Relaxed point defects in WMg3O6 (R3)

Each is one defect in a periodic cell, named by the atoms that it adds and removes. Nearby atoms may have rearranged, and its site needn't be the most stable one. Unless it was free, the lattice is the bulk crystal's, which may come from another functional.

One interstitial Cl atom (ClMg24O48W8, charge -1), loosely relaxed in r2SCAN:
81
Lattice="-5.1284 -8.8827 0 -10.2569 0 0 -5.1284 -2.9609 -9.2193" pbc="T T T"
Cl -8.352 -6.718 -9.167
Mg -15.376 -8.903 -8.873
Mg -10.276 -8.926 -8.804
Mg -12.861 -4.439 -8.84
Mg -7.604 -4.414 -8.698
O -14.426 -10.537 -8.021
O -9.252 -10.531 -7.986
O -17.187 -8.906 -7.967
O -12.162 -8.904 -7.984
O -14.421 -7.276 -8.035
O -11.844 -6.097 -8.026
O -9.573 -4.466 -8.007
O -14.681 -4.405 -7.954
O -11.876 -2.828 -7.992
O -6.733 -2.776 -7.969
O -6.52 -5.955 -7.738
O -9.541 -7.811 -7.288
W -12.843 -7.415 -7.06
W -10.234 -2.985 -7.072
W -7.646 -7.425 -6.99
W -5.097 -2.927 -6.998
Mg -17.876 -10.376 -6.549
Mg -12.813 -10.356 -6.524
Mg -10.271 -5.985 -6.529
Mg -15.386 -5.856 -6.392
O -16.054 -10.564 -5.781
O -10.955 -10.445 -5.8
O -13.647 -8.691 -5.793
O -13.554 -6.06 -5.802
O -8.399 -6.063 -5.786
O -11.01 -4.273 -5.789
O -8.725 -3.019 -5.79
O -16.395 -7.4 -5.709
O -11.437 -7.388 -5.691
O -5.875 -4.145 -5.684
O -13.852 -2.954 -5.734
O -8.138 -8.751 -5.614
Mg -10.074 -8.756 -5.215
Mg -12.801 -4.444 -4.919
Mg -15.427 -8.905 -4.848
Mg -7.668 -4.438 -4.829
Mg -10.264 -2.983 -4.262
Mg -12.871 -7.394 -4.248
Mg -7.63 -7.42 -4.19
Mg -5.052 -2.859 -4.115
O -9.322 -9.888 -3.612
O -4.203 -4.748 -3.497
O -6.731 -9.028 -3.355
O -14.755 -7.485 -3.407
O -9.556 -7.311 -3.447
O -11.892 -5.757 -3.417
O -6.79 -5.774 -3.371
O -9.294 -4.55 -3.379
O -12.118 -2.962 -3.438
O -9.391 -1.375 -3.364
O -12.009 -8.986 -3.338
O -6.984 -2.934 -3.333
W -5.133 -5.993 -2.457
W -10.262 -5.894 -2.467
W -2.682 -1.474 -2.532
W -7.763 -1.454 -2.446
Mg -10.293 -8.847 -2.054
Mg -12.835 -4.473 -2.106
O -3.93 -2.749 -1.985
Mg -15.5 -8.972 -1.881
Mg -7.707 -4.458 -1.907
O -13.887 -6.076 -1.257
O -8.473 -9.126 -1.152
O -11.045 -7.201 -1.204
O -8.767 -5.98 -1.165
O -5.864 -4.676 -1.153
O -10.976 -4.596 -1.198
O -6.274 -1.38 -1.154
O -13.662 -9.077 -1.127
O -5.943 -7.263 -1.149
O -8.476 -2.776 -1.121
O -11.513 -1.662 -1.131
Mg -5.335 -2.892 -0.451
Mg -12.816 -7.449 -0.264
Mg -7.721 -7.439 -0.257
Mg -10.281 -2.986 -0.171

One interstitial Cl atom (ClMg24O48W8, charge +1), loosely relaxed in r2SCAN:
81
Lattice="-5.1284 -8.8827 0 -10.2569 0 0 -5.1284 -2.9609 -9.2193" pbc="T T T"
Mg -7.686 -4.452 -8.92
Mg -12.82 -4.408 -8.902
Mg -10.247 -8.906 -8.825
Mg -15.42 -8.875 -8.728
O -12.162 -8.833 -8.061
O -9.319 -7.257 -8.055
O -11.894 -6.13 -8.086
O -14.44 -10.52 -7.99
O -9.287 -10.508 -8.025
O -17.308 -8.939 -7.996
O -14.375 -7.221 -8.043
O -6.758 -6.049 -7.998
O -14.696 -4.436 -8.047
O -9.546 -4.439 -7.999
O -6.772 -2.853 -7.978
O -11.901 -2.803 -8.004
W -7.69 -7.427 -7.111
W -10.295 -2.961 -7.092
W -5.084 -2.948 -7.1
W -12.801 -7.388 -6.918
Mg -12.818 -10.358 -6.574
Mg -15.361 -5.935 -6.604
Mg -10.25 -5.92 -6.61
Mg -17.956 -10.343 -6.508
O -10.957 -10.514 -5.852
O -16.431 -7.471 -5.866
O -16.112 -10.495 -5.806
O -13.591 -8.685 -5.773
O -8.498 -8.669 -5.791
O -11.29 -7.42 -5.768
O -13.526 -6.064 -5.762
O -8.44 -6.116 -5.843
O -5.789 -4.268 -5.798
O -11.022 -4.246 -5.806
O -13.859 -2.999 -5.805
O -8.786 -2.924 -5.776
Mg -7.639 -4.397 -5.462
Mg -15.387 -8.851 -4.838
Mg -10.272 -8.915 -4.832
Mg -12.777 -4.425 -4.827
Mg -7.73 -7.447 -4.31
Mg -5.055 -2.991 -4.281
Mg -10.288 -2.82 -4.301
Mg -12.788 -7.404 -4.098
O -6.536 -5.976 -3.553
O -6.862 -2.712 -3.525
O -11.848 -8.967 -3.351
O -6.739 -9.019 -3.424
O -14.649 -7.422 -3.366
O -4.136 -4.574 -3.355
O -12.16 -2.947 -3.431
O -9.314 -1.29 -3.387
O -4.183 -1.318 -3.423
O -9.597 -7.412 -3.349
O -11.896 -5.787 -3.318
Cl -8.108 -4.944 -3.261
O -9.763 -4.277 -3.11
W -7.674 -1.51 -2.48
W -2.559 -1.463 -2.493
W -5.032 -5.923 -2.4
W -10.297 -6.008 -2.31
Mg -15.343 -8.881 -1.909
Mg -10.279 -8.936 -1.936
Mg -12.783 -4.424 -1.907
O -8.428 -9.055 -1.192
O -13.521 -9.029 -1.157
O -5.841 -4.621 -1.181
O -8.46 -2.758 -1.164
O -3.318 -2.754 -1.188
O -11.324 -1.499 -1.198
O -11.083 -7.251 -1.143
O -5.893 -7.198 -1.143
O -13.844 -5.965 -1.143
O -6.19 -1.528 -1.144
O -8.844 -6.01 -0.975
O -11.059 -4.689 -0.993
Mg -7.694 -4.454 -0.579
Mg -10.292 -2.955 -0.327
Mg -5.081 -2.945 -0.309
Mg -7.684 -7.476 -0.247
Mg -12.846 -7.433 -0.235

One interstitial Cl atom (ClMg24O48W8, charge +3), loosely relaxed in r2SCAN:
81
Lattice="-5.1284 -8.8827 0 -10.2569 0 0 -5.1284 -2.9609 -9.2193" pbc="T T T"
Mg -7.697 -4.453 -9.012
Mg -12.813 -4.419 -8.847
Mg -10.312 -8.907 -8.681
Mg -15.374 -8.838 -8.694
O -12.222 -8.848 -8.056
O -9.328 -7.259 -8.052
O -14.391 -7.197 -8.055
O -11.899 -6.136 -8.071
O -14.45 -10.51 -8.018
O -9.299 -10.511 -8.017
O -17.279 -8.912 -8.039
O -14.698 -4.435 -8.04
O -11.908 -2.806 -7.978
O -6.816 -5.967 -7.918
O -9.442 -4.441 -7.9
O -6.832 -2.94 -7.899
W -7.71 -7.445 -7.1
W -5.094 -2.962 -7.076
W -10.292 -2.93 -7.067
W -12.816 -7.382 -6.902
Mg -15.377 -5.942 -6.557
Mg -10.267 -5.917 -6.573
Mg -17.96 -10.369 -6.495
Mg -12.828 -10.342 -6.541
Mg -7.693 -4.431 -6.214
O -10.955 -10.496 -5.865
O -16.105 -10.512 -5.793
O -13.619 -8.669 -5.757
O -8.524 -8.696 -5.825
O -16.461 -7.481 -5.843
O -11.306 -7.432 -5.773
O -8.463 -6.155 -5.795
O -5.829 -4.267 -5.77
O -11.028 -4.239 -5.797
O -13.879 -3.012 -5.792
O -8.78 -2.917 -5.759
O -13.54 -6.067 -5.737
Mg -12.779 -4.412 -4.855
Mg -15.41 -8.874 -4.829
Mg -10.306 -8.917 -4.824
Mg -7.784 -7.511 -4.335
Mg -5.073 -2.983 -4.293
Mg -10.212 -2.921 -4.278
Mg -12.857 -7.368 -4.1
O -9.329 -4.714 -3.48
O -6.744 -9.025 -3.435
O -14.768 -7.376 -3.363
O -6.912 -6.008 -3.36
Cl -7.721 -4.625 -3.406
O -4.237 -4.61 -3.357
O -12.111 -2.976 -3.43
O -6.777 -2.583 -3.436
O -9.329 -1.306 -3.372
O -4.172 -1.316 -3.444
O -11.87 -8.885 -3.308
O -9.574 -7.419 -3.336
O -11.863 -5.749 -3.327
W -2.553 -1.471 -2.524
W -7.699 -1.426 -2.427
W -10.342 -6.114 -2.256
W -4.97 -5.923 -2.255
Mg -10.254 -9 -1.926
Mg -15.39 -8.886 -1.912
Mg -12.731 -4.367 -1.949
O -8.408 -9.058 -1.215
O -13.776 -5.952 -1.153
O -3.34 -2.763 -1.221
O -8.476 -2.748 -1.188
O -11.332 -1.515 -1.213
O -13.549 -8.99 -1.144
O -11.066 -7.304 -1.084
O -5.876 -7.195 -1.091
O -8.787 -5.976 -1.116
O -10.941 -4.626 -1.132
O -5.847 -4.634 -1.136
O -6.211 -1.491 -1.071
Mg -7.712 -4.42 -0.529
Mg -10.269 -2.901 -0.278
Mg -5.085 -2.932 -0.283
Mg -12.845 -7.457 -0.153
Mg -7.708 -7.473 -0.246

One interstitial Cl atom (ClMg24O48W8, charge +5), loosely relaxed in r2SCAN:
81
Lattice="-5.1284 -8.8827 0 -10.2569 0 0 -5.1284 -2.9609 -9.2193" pbc="T T T"
Mg -7.692 -4.444 -9.041
Mg -10.342 -8.898 -8.651
Mg -15.354 -8.806 -8.654
Mg -12.768 -4.511 -8.656
O -14.461 -10.509 -8.065
O -9.318 -7.273 -8.059
O -14.689 -4.435 -8.064
O -9.312 -10.49 -8.025
O -17.247 -8.898 -8.03
O -12.239 -8.851 -8.034
O -14.367 -7.188 -8.031
O -11.865 -6.179 -8.033
O -9.462 -4.447 -7.955
O -11.908 -2.822 -8.024
O -6.813 -5.965 -7.938
O -6.815 -2.917 -7.944
W -7.716 -7.439 -7.097
W -5.09 -2.966 -7.098
W -10.276 -2.93 -7.099
W -12.824 -7.404 -6.816
Mg -12.817 -10.346 -6.568
Mg -15.374 -5.942 -6.565
Mg -10.28 -5.93 -6.568
Mg -17.95 -10.367 -6.477
Mg -7.689 -4.447 -6.255
O -10.981 -10.55 -5.817
O -16.09 -10.508 -5.827
O -8.497 -8.683 -5.821
O -16.469 -7.429 -5.813
O -8.479 -6.144 -5.812
O -5.827 -4.272 -5.811
O -11.015 -4.237 -5.813
O -13.875 -3.023 -5.824
O -8.774 -2.919 -5.816
O -13.629 -8.694 -5.721
O -11.303 -7.462 -5.722
O -13.536 -6.063 -5.718
Mg -10.245 -8.959 -4.867
Mg -15.455 -8.86 -4.866
Mg -12.763 -4.398 -4.868
Mg -7.756 -7.399 -4.334
Mg -5.103 -3.024 -4.335
Mg -10.217 -2.914 -4.336
Mg -12.82 -7.406 -4.065
O -6.769 -8.996 -3.452
O -6.894 -5.582 -3.511
O -9.081 -4.566 -3.506
O -7.108 -3.179 -3.511
O -12.095 -2.967 -3.458
O -4.213 -1.371 -3.454
O -11.886 -9.105 -3.351
O -9.552 -7.399 -3.363
O -4.211 -4.577 -3.362
O -9.323 -1.36 -3.361
O -14.752 -7.366 -3.35
O -11.819 -5.748 -3.349
Cl -7.692 -4.444 -2.925
W -2.565 -1.484 -2.559
W -10.34 -6.146 -2.248
W -4.892 -5.888 -2.245
W -7.844 -1.3 -2.249
Mg -10.242 -9.061 -1.97
Mg -15.545 -8.814 -1.97
Mg -12.678 -4.343 -1.972
O -8.415 -9.064 -1.249
O -13.642 -8.915 -1.156
O -11.102 -7.361 -1.157
O -5.934 -7.121 -1.163
O -13.716 -5.94 -1.156
O -10.894 -4.632 -1.158
O -3.327 -2.76 -1.245
O -6.254 -1.583 -1.161
O -11.333 -1.511 -1.247
O -8.772 -5.968 -1.135
O -5.828 -4.617 -1.129
O -8.472 -2.747 -1.131
Mg -7.727 -7.485 -0.254
Mg -7.691 -4.443 -0.349
Mg -5.04 -2.952 -0.254
Mg -10.309 -2.894 -0.254
Mg -12.82 -7.406 -0.079

One interstitial Cl atom (ClMg24O48W8, atomic moments summing to 0.9 μB), loosely relaxed in r2SCAN:
81
Lattice="-5.1284 -8.8827 0 -10.2569 0 0 -5.1284 -2.9609 -9.2193" pbc="T T T"
Cl -8.45 -6.753 -9.078
Mg -10.297 -9.003 -8.862
Mg -15.371 -8.901 -8.864
Mg -12.853 -4.427 -8.842
Mg -7.624 -4.381 -8.722
O -14.424 -10.522 -8.015
O -9.25 -10.538 -7.997
O -12.147 -8.906 -8
O -14.41 -7.266 -8.031
O -11.81 -6.106 -8.033
O -14.667 -4.408 -7.96
O -9.574 -4.439 -8.001
O -11.884 -2.812 -7.993
O -6.728 -2.769 -7.978
O -17.189 -8.892 -7.937
O -6.5 -5.951 -7.767
O -9.448 -7.85 -7.351
W -12.821 -7.421 -7.072
W -10.248 -2.963 -7.073
W -7.544 -7.381 -6.979
W -5.102 -2.932 -7.008
Mg -17.917 -10.357 -6.531
Mg -12.815 -10.365 -6.532
Mg -10.268 -5.95 -6.513
Mg -15.335 -5.85 -6.421
O -16.081 -10.538 -5.781
O -10.959 -10.466 -5.793
O -13.62 -8.685 -5.798
O -13.516 -6.066 -5.803
O -8.39 -6.063 -5.813
O -11.014 -4.254 -5.787
O -8.739 -3.001 -5.779
O -16.385 -7.431 -5.712
O -11.381 -7.408 -5.724
O -5.878 -4.171 -5.707
O -13.863 -2.955 -5.735
O -8.318 -8.7 -5.635
Mg -10.219 -8.813 -4.952
Mg -12.797 -4.433 -4.921
Mg -15.387 -8.922 -4.835
Mg -7.671 -4.425 -4.847
Mg -12.857 -7.382 -4.259
Mg -10.257 -2.979 -4.269
Mg -7.692 -7.412 -4.174
Mg -5.069 -2.895 -4.152
O -9.333 -9.968 -3.553
O -4.207 -4.724 -3.496
O -11.958 -9 -3.386
O -6.755 -9.034 -3.391
O -14.751 -7.477 -3.426
O -9.59 -7.342 -3.412
O -11.894 -5.755 -3.415
O -6.795 -5.782 -3.399
O -9.301 -4.562 -3.381
O -12.112 -2.964 -3.441
O -9.381 -1.362 -3.371
O -6.983 -2.934 -3.34
W -5.144 -5.987 -2.483
W -10.273 -5.885 -2.451
W -2.652 -1.493 -2.524
W -7.749 -1.443 -2.458
Mg -12.848 -4.483 -2.093
Mg -10.268 -8.841 -1.987
Mg -15.489 -8.961 -1.897
Mg -7.712 -4.457 -1.93
O -3.846 -2.776 -1.872
O -13.898 -6.074 -1.265
O -13.648 -9.064 -1.159
O -5.953 -7.266 -1.176
O -11.048 -7.189 -1.179
O -8.775 -5.965 -1.164
O -5.872 -4.682 -1.174
O -11.007 -4.589 -1.184
O -6.273 -1.362 -1.155
O -8.445 -9.121 -1.144
O -8.455 -2.77 -1.137
O -11.494 -1.66 -1.133
Mg -5.38 -2.894 -0.474
Mg -12.82 -7.447 -0.268
Mg -7.727 -7.43 -0.266
Mg -10.252 -2.976 -0.194

One interstitial Cl atom (ClMg24O48W8, charge +2, atomic moments summing to 0.9 μB), loosely relaxed in r2SCAN:
81
Lattice="-5.1284 -8.8827 0 -10.2569 0 0 -5.1284 -2.9609 -9.2193" pbc="T T T"
Mg -12.821 -4.419 -8.877
Mg -7.696 -4.446 -8.931
Mg -10.276 -8.905 -8.775
Mg -15.391 -8.853 -8.701
O -12.192 -8.835 -8.074
O -9.323 -7.26 -8.052
O -14.383 -7.209 -8.055
O -11.893 -6.13 -8.083
O -14.449 -10.514 -8.009
O -9.292 -10.501 -8.017
O -17.293 -8.934 -8.016
O -6.768 -6.042 -7.993
O -14.697 -4.435 -8.043
O -9.537 -4.44 -7.982
O -6.784 -2.861 -7.968
O -11.915 -2.809 -7.993
W -7.694 -7.434 -7.117
W -10.299 -2.952 -7.094
W -5.094 -2.951 -7.098
W -12.806 -7.38 -6.926
Mg -12.823 -10.351 -6.577
Mg -15.371 -5.938 -6.591
Mg -10.255 -5.917 -6.598
Mg -17.958 -10.352 -6.499
O -10.963 -10.512 -5.854
O -16.438 -7.483 -5.867
O -16.113 -10.509 -5.802
O -13.597 -8.677 -5.774
O -8.504 -8.678 -5.803
O -11.3 -7.426 -5.773
O -13.533 -6.067 -5.763
O -8.448 -6.135 -5.827
O -5.797 -4.269 -5.791
O -11.025 -4.244 -5.803
O -13.87 -2.997 -5.799
O -8.789 -2.915 -5.782
Mg -7.661 -4.409 -5.617
Mg -15.392 -8.873 -4.844
Mg -10.277 -8.92 -4.845
Mg -12.788 -4.414 -4.846
Mg -7.724 -7.482 -4.324
Mg -5.061 -2.978 -4.283
Mg -10.265 -2.871 -4.295
Mg -12.816 -7.412 -4.123
O -6.582 -6.016 -3.529
O -6.838 -2.665 -3.49
O -6.727 -9.028 -3.425
O -14.672 -7.409 -3.361
O -12.137 -2.965 -3.415
O -9.32 -1.301 -3.383
O -4.17 -1.298 -3.432
O -11.835 -8.937 -3.335
O -9.551 -7.328 -3.348
O -11.918 -5.778 -3.322
Cl -7.919 -4.817 -3.292
O -4.167 -4.581 -3.348
O -9.595 -4.443 -3.231
W -7.687 -1.47 -2.453
W -2.547 -1.461 -2.494
W -10.393 -6.071 -2.261
W -4.994 -5.929 -2.339
Mg -10.259 -8.981 -1.931
Mg -15.366 -8.884 -1.916
Mg -12.794 -4.38 -1.924
O -13.535 -9.015 -1.156
O -8.416 -9.05 -1.2
O -5.841 -4.63 -1.165
O -8.472 -2.753 -1.173
O -3.336 -2.742 -1.193
O -11.329 -1.503 -1.195
O -11.098 -7.31 -1.108
O -5.88 -7.197 -1.124
O -13.815 -5.96 -1.137
O -8.837 -5.992 -1.058
O -6.202 -1.518 -1.117
O -11.037 -4.664 -1.049
Mg -7.706 -4.447 -0.561
Mg -7.694 -7.465 -0.261
Mg -10.288 -2.93 -0.294
Mg -5.089 -2.939 -0.293
Mg -12.863 -7.451 -0.184

One interstitial Cl atom (ClMg24O48W8, charge +4, atomic moments summing to 0.9 μB), loosely relaxed in r2SCAN:
81
Lattice="-5.1284 -8.8827 0 -10.2569 0 0 -5.1284 -2.9609 -9.2193" pbc="T T T"
Mg -7.689 -4.449 -9.04
Mg -12.825 -4.459 -8.792
Mg -10.329 -8.911 -8.654
Mg -15.37 -8.83 -8.678
O -12.238 -8.847 -8.052
O -14.389 -7.189 -8.053
O -11.892 -6.149 -8.068
O -14.453 -10.514 -8.033
O -9.304 -10.514 -8.02
O -17.272 -8.911 -8.036
O -9.33 -7.269 -8.049
O -14.711 -4.439 -8.043
O -11.901 -2.835 -8.012
O -6.827 -5.955 -7.919
O -9.428 -4.45 -7.908
O -6.836 -2.941 -7.908
W -7.713 -7.442 -7.098
W -5.102 -2.964 -7.074
W -10.284 -2.935 -7.084
W -12.825 -7.387 -6.883
Mg -10.269 -5.925 -6.558
Mg -17.963 -10.369 -6.493
Mg -12.829 -10.345 -6.543
Mg -15.386 -5.934 -6.544
Mg -7.698 -4.437 -6.296
O -10.966 -10.505 -5.851
O -16.101 -10.519 -5.814
O -13.628 -8.676 -5.75
O -8.52 -8.691 -5.824
O -16.465 -7.471 -5.842
O -11.313 -7.438 -5.762
O -8.459 -6.148 -5.797
O -5.847 -4.258 -5.768
O -11.027 -4.241 -5.806
O -13.88 -3.02 -5.804
O -8.777 -2.928 -5.768
O -13.546 -6.065 -5.734
Mg -15.43 -8.865 -4.856
Mg -12.777 -4.412 -4.869
Mg -10.296 -8.92 -4.845
Mg -7.783 -7.488 -4.34
Mg -10.23 -2.952 -4.313
Mg -5.064 -2.99 -4.301
Mg -12.856 -7.353 -4.106
O -9.271 -4.71 -3.497
O -4.171 -1.309 -3.464
O -6.74 -9.021 -3.448
O -6.928 -5.927 -3.393
O -4.231 -4.612 -3.364
O -12.11 -2.976 -3.448
O -9.325 -1.337 -3.401
O -11.899 -8.909 -3.302
O -14.762 -7.386 -3.348
O -9.577 -7.415 -3.344
O -11.849 -5.744 -3.336
O -6.699 -2.616 -3.279
Cl -7.727 -4.582 -3.245
W -2.555 -1.475 -2.546
W -7.778 -1.365 -2.397
W -10.351 -6.127 -2.25
W -4.938 -5.911 -2.247
Mg -10.229 -9 -1.969
Mg -12.71 -4.356 -1.962
Mg -15.452 -8.85 -1.915
O -8.399 -9.057 -1.234
O -13.747 -5.952 -1.157
O -3.339 -2.759 -1.238
O -8.47 -2.731 -1.174
O -11.324 -1.52 -1.235
O -13.569 -8.992 -1.134
O -11.078 -7.327 -1.099
O -5.892 -7.17 -1.1
O -8.793 -5.974 -1.117
O -10.928 -4.624 -1.142
O -5.833 -4.639 -1.125
O -6.185 -1.515 -1.101
Mg -7.704 -4.426 -0.491
Mg -10.287 -2.904 -0.263
Mg -7.716 -7.474 -0.247
Mg -5.05 -2.962 -0.248
Mg -12.839 -7.447 -0.127
